Relaxed structures from a DFT study of the fcc Rh(111) / 15 atomic planes of Ta-terminated rock-salt TaN(111) / fcc Rh(111) junction

They can include metastable forms and reference structures, such as a clean host or a free molecule. Learned potentials proposed many of the starting structures, and made any amorphous part.

The stack (N21Rh40Ta24), relaxed in r2SCAN under constraints:
85
Lattice="5.3783 0 0 -2.6892 4.6578 0 0 0 53" pbc="T T F"
Rh 0 1.553 6.5
Rh 2.689 1.553 6.5
Rh -1.345 3.881 6.5
Rh 1.345 3.881 6.5
Rh 1.345 0.776 8.694
Rh 4.034 0.776 8.694
Rh 0 3.105 8.694
Rh 2.689 3.105 8.694
Rh 0.001 0.001 10.855
Rh 2.683 0.001 10.856
Rh -1.34 2.323 10.856
Rh 1.349 2.337 10.855
Rh 0.039 1.554 13.048
Rh 1.326 3.917 13.047
Rh 2.69 1.558 13.061
Rh -1.359 3.851 13.05
Rh 1.396 0.708 15.287
Rh 4.071 0.869 15.313
Rh 2.607 3.106 15.293
Rh 0.001 3.106 15.389
Ta 0.866 1.575 17.484
Ta -1.73 3.081 17.492
Ta 0.909 4.583 17.479
N 2.674 1.518 18.598
N -2.65 4.612 18.796
N 0.001 3.157 18.909
Ta 4.393 1.535 19.953
Ta 1.855 0.145 20.126
Ta 1.851 2.956 20.067
N -1.714 3.132 21.226
N 1.031 4.577 21.328
N 0.706 1.653 21.372
Ta 2.669 1.561 22.448
Ta -2.531 4.632 22.618
Ta -0.111 3.243 22.673
N 4.475 1.482 23.787
N 1.799 3.171 23.802
N 1.814 0.301 24.005
Ta -1.692 3.195 24.99
Ta 3.559 0.046 25.241
Ta 0.809 1.873 25.206
N 0.091 0.117 26.23
N 2.598 1.714 26.439
N -0.235 3.31 26.591
Ta 1.677 3.417 27.586
Ta 4.416 1.556 27.655
Ta 1.526 0.192 27.812
N 0.724 1.943 28.903
N 3.412 0.135 29.012
N 3.433 3.118 28.973
Ta -0.049 0.216 30.145
Ta 2.373 1.599 30.244
Ta -0.165 3.272 30.365
N 4.198 1.591 31.474
N 1.805 3.295 31.451
N 1.489 0.133 31.638
Ta 0.636 1.823 32.705
Ta 0.658 4.637 32.72
Ta 3.481 3.179 32.899
N 5.181 0.159 33.917
N 2.461 1.618 34.034
N -0.157 3.229 34.223
Ta 1.541 0.122 35.333
Ta 4.29 1.622 35.344
Ta 1.638 3.262 35.35
Rh 5.197 0.133 37.438
Rh 2.591 0.132 37.526
Rh 1.108 2.394 37.549
Rh 3.811 2.551 37.515
Rh 1.18 0.88 39.779
Rh 3.872 0.948 39.778
Rh -0.183 3.246 39.768
Rh 2.469 3.244 39.782
Rh -0.176 1.689 41.971
Rh 2.506 1.688 41.973
Rh -1.533 4.011 41.972
Rh 1.157 4.025 41.974
Rh 2.503 0.134 44.135
Rh 5.192 0.134 44.135
Rh 1.158 2.463 44.135
Rh 3.847 2.463 44.135
Rh 1.158 0.91 46.328
Rh 3.847 0.91 46.328
Rh -0.187 3.239 46.328
Rh 2.503 3.239 46.328

The stack (N21Rh40Ta24), relaxed in r2SCAN under constraints:
85
Lattice="5.3783 0 0 -2.6892 4.6578 0 0 0 53" pbc="T T F"
Rh 0 1.553 6.5
Rh 2.689 1.553 6.5
Rh -1.345 3.881 6.5
Rh 1.345 3.881 6.5
Rh 1.345 0.776 8.694
Rh 4.034 0.776 8.694
Rh 0 3.105 8.694
Rh 2.689 3.105 8.694
Rh 0 0 10.858
Rh -1.341 2.322 10.855
Rh 1.349 2.335 10.854
Rh -0.007 4.657 10.854
Rh 0.047 1.548 13.047
Rh -1.371 3.85 13.047
Rh 1.332 3.925 13.045
Rh 2.693 1.557 13.059
Rh 2.611 0.014 15.288
Rh -1.303 2.26 15.312
Rh 1.402 2.41 15.307
Rh 0.005 0.009 15.396
Ta 3.637 0.006 17.469
Ta 0.844 1.538 17.482
Ta -1.815 3.161 17.494
N 2.661 1.542 18.59
N -0.011 3.156 18.799
N -2.659 4.656 18.914
Ta 4.352 1.565 19.991
Ta 1.838 2.988 20.039
Ta 1.87 0.156 20.122
N -1.737 3.168 21.239
N 1.046 4.587 21.344
N 0.717 1.66 21.354
Ta 2.677 1.573 22.455
Ta -2.514 4.65 22.62
Ta -0.095 3.254 22.677
N 4.485 1.497 23.804
N 1.811 3.173 23.797
N 1.833 0.307 24.008
Ta -1.691 3.209 24.989
Ta 3.573 0.025 25.231
Ta 0.826 1.871 25.218
N 0.082 0.131 26.247
N 2.658 1.69 26.42
N -0.236 3.331 26.584
Ta 1.697 3.374 27.567
Ta -0.906 1.591 27.699
Ta 1.542 0.234 27.802
N 3.431 0.147 28.937
N 0.761 1.982 29.011
N 3.457 3.149 28.956
Ta -0.076 0.232 30.116
Ta 2.457 1.614 30.255
Ta -0.194 3.45 30.339
N 4.288 1.726 31.431
N 1.742 3.303 31.466
N 1.413 0.302 31.66
Ta 3.325 0.155 32.677
Ta 0.568 1.952 32.823
Ta -1.9 3.293 32.854
N 5.138 0.251 33.921
N 2.444 1.787 34.035
N -0.189 3.471 34.236
Ta 1.503 0.331 35.339
Ta 4.279 1.827 35.336
Ta 1.614 3.44 35.369
Rh 5.151 0.303 37.443
Rh 2.549 0.296 37.525
Rh 1.06 2.559 37.547
Rh 3.766 2.712 37.526
Rh 1.133 1.048 39.786
Rh 3.823 1.113 39.778
Rh -0.234 3.411 39.77
Rh 2.421 3.413 39.784
Rh -0.225 1.859 41.975
Rh 2.458 1.858 41.977
Rh -1.581 4.18 41.976
Rh 1.108 4.194 41.977
Rh 2.455 0.304 44.139
Rh 5.145 0.304 44.139
Rh 1.111 2.633 44.139
Rh 3.8 2.633 44.139
Rh 1.111 1.08 46.333
Rh 3.8 1.08 46.333
Rh -0.234 3.409 46.333
Rh 2.455 3.409 46.333

The stack (N21Rh40Ta24), relaxed in r2SCAN under constraints:
85
Lattice="5.3783 0 0 -2.6892 4.6578 0 0 0 53" pbc="T T F"
Rh 0 1.553 6.5
Rh 2.689 1.553 6.5
Rh -1.345 3.881 6.5
Rh 1.345 3.881 6.5
Rh 1.345 0.776 8.694
Rh 4.034 0.776 8.694
Rh 0 3.105 8.694
Rh 2.689 3.105 8.694
Rh 2.694 0.007 10.856
Rh -1.342 2.33 10.854
Rh 1.34 2.33 10.854
Rh -2.685 4.652 10.856
Rh 2.668 1.591 13.046
Rh 1.342 3.886 13.05
Rh -0.021 1.522 13.052
Rh -1.308 3.884 13.053
Rh 3.943 0.781 15.311
Rh 0.049 3.046 15.286
Rh 2.723 3.195 15.3
Rh 1.349 0.785 15.39
Ta -0.383 0.734 17.481
Ta 2.239 2.26 17.493
Ta -0.458 3.926 17.488
N -1.3 2.32 18.596
N 1.359 3.834 18.772
N 1.273 0.815 18.92
Ta 3.171 0.839 19.933
Ta 0.284 2.367 20.127
Ta 3.211 3.751 20.051
N 4.896 0.614 21.282
N 2.184 2.321 21.275
N -0.482 4.12 21.376
Ta -1.296 2.352 22.464
Ta 1.206 0.996 22.648
Ta 1.234 3.803 22.668
N -2.252 3.902 23.672
N 3.048 0.822 23.851
N 0.158 2.453 24.05
Ta 2.086 2.482 25.026
Ta 4.851 0.698 25.13
Ta -0.777 4.025 25.239
N 3.826 2.259 26.335
N 1.135 4.006 26.414
N 1.139 1.102 26.505
Ta 3.048 3.994 27.59
Ta 0.117 2.665 27.712
Ta 2.872 0.866 27.807
N 4.795 0.907 28.78
N 1.922 2.528 28.983
N -0.862 4.109 29.166
Ta 3.758 2.356 30.198
Ta 1.038 4.205 30.164
Ta 0.871 1.004 30.364
N 2.751 3.895 31.467
N 2.778 1.023 31.56
N 0.065 2.742 31.554
Ta 4.682 0.991 32.718
Ta -0.939 4.259 32.794
Ta 1.781 2.496 32.895
N 3.679 2.538 33.919
N 0.92 4.166 34.055
N 0.886 1.025 34.259
Ta 2.732 1.076 35.347
Ta -0.032 2.614 35.357
Ta 2.727 4.074 35.354
Rh 2.224 0.153 37.538
Rh 1.02 2.539 37.529
Rh 3.612 2.554 37.451
Rh 4.922 0.3 37.554
Rh 0.93 0.992 39.777
Rh 3.58 0.998 39.791
Rh -0.398 3.29 39.792
Rh 2.29 3.354 39.793
Rh -0.419 1.764 41.983
Rh 2.269 1.777 41.985
Rh -1.753 4.099 41.984
Rh 0.929 4.099 41.985
Rh 2.274 0.218 44.146
Rh 4.963 0.218 44.146
Rh 0.929 2.547 44.146
Rh 3.618 2.547 44.146
Rh 0.929 0.994 46.339
Rh 3.618 0.994 46.339
Rh -0.416 3.323 46.339
Rh 2.274 3.323 46.339

One of the parted halves (N21Rh20Ta24), relaxed in r2SCAN with the first 8 atoms held:
65
Lattice="5.3783 0 0 -2.6892 4.6578 0 0 0 53" pbc="T T F"
Rh 0 1.553 6.5
Rh 2.689 1.553 6.5
Rh -1.345 3.881 6.5
Rh 1.345 3.881 6.5
Rh 1.345 0.776 8.694
Rh 4.034 0.776 8.694
Rh 0 3.105 8.694
Rh 2.689 3.105 8.694
Rh 2.694 0.005 10.857
Rh -1.343 2.328 10.855
Rh 1.339 2.328 10.855
Rh -2.684 4.65 10.857
Rh 2.667 1.586 13.048
Rh -0.021 1.518 13.053
Rh -1.307 3.88 13.054
Rh 1.343 3.882 13.051
Rh 3.946 0.776 15.31
Rh 0.053 3.04 15.287
Rh 2.725 3.19 15.306
Rh 1.35 0.778 15.391
Ta -0.388 0.719 17.485
Ta 2.236 2.247 17.496
Ta -0.464 3.912 17.486
N -1.303 2.306 18.596
N 1.351 3.817 18.776
N 1.274 0.794 18.922
Ta 3.173 0.824 19.94
Ta 0.279 2.341 20.129
Ta 3.206 3.732 20.053
N 4.892 0.589 21.289
N 2.178 2.3 21.277
N -0.483 4.094 21.375
Ta -1.304 2.328 22.466
Ta 1.202 0.971 22.648
Ta 1.23 3.778 22.675
N 3.124 3.878 23.679
N 3.045 0.793 23.857
N 0.154 2.424 24.052
Ta 2.084 2.451 25.027
Ta 4.853 0.671 25.138
Ta -0.781 3.994 25.247
N 3.826 2.229 26.347
N 1.134 3.966 26.416
N 1.131 1.075 26.509
Ta 3.041 3.96 27.597
Ta 0.119 2.628 27.735
Ta 2.862 0.81 27.791
N 4.764 0.862 28.769
N 1.932 2.499 28.988
N -0.868 4.111 29.175
Ta 3.76 2.353 30.183
Ta 1.024 4.189 30.201
Ta 0.827 1.018 30.345
N 2.801 3.906 31.404
N 2.706 1.057 31.587
N 0.076 2.73 31.616
Ta 4.65 0.969 32.704
Ta 1.86 2.69 32.949
Ta -0.981 4.253 32.854
N 3.747 2.492 33.959
N 0.821 4.264 34.025
N 0.917 1.229 34.152
Ta 2.718 4.247 35.168
Ta 2.731 1.185 35.306
Ta -0.009 2.762 35.318

One of the parted halves (Rh20), relaxed in r2SCAN with the first 8 atoms held:
20
Lattice="5.3783 0 0 -2.6892 4.6578 0 0 0 53" pbc="T T F"
Rh 2.274 0.218 44.146
Rh 4.963 0.218 44.146
Rh 0.929 2.547 44.146
Rh 3.618 2.547 44.146
Rh 0.929 0.994 46.339
Rh 3.618 0.994 46.339
Rh -0.416 3.323 46.339
Rh 2.274 3.323 46.339
Rh 2.271 0.224 37.621
Rh 4.96 0.224 37.621
Rh 0.927 2.553 37.621
Rh 3.616 2.553 37.621
Rh 0.93 1.003 39.771
Rh 3.619 1.003 39.772
Rh -0.414 3.332 39.772
Rh 2.274 3.332 39.772
Rh -0.415 1.775 41.962
Rh 2.274 1.776 41.962
Rh -1.76 4.104 41.962
Rh 0.929 4.104 41.962
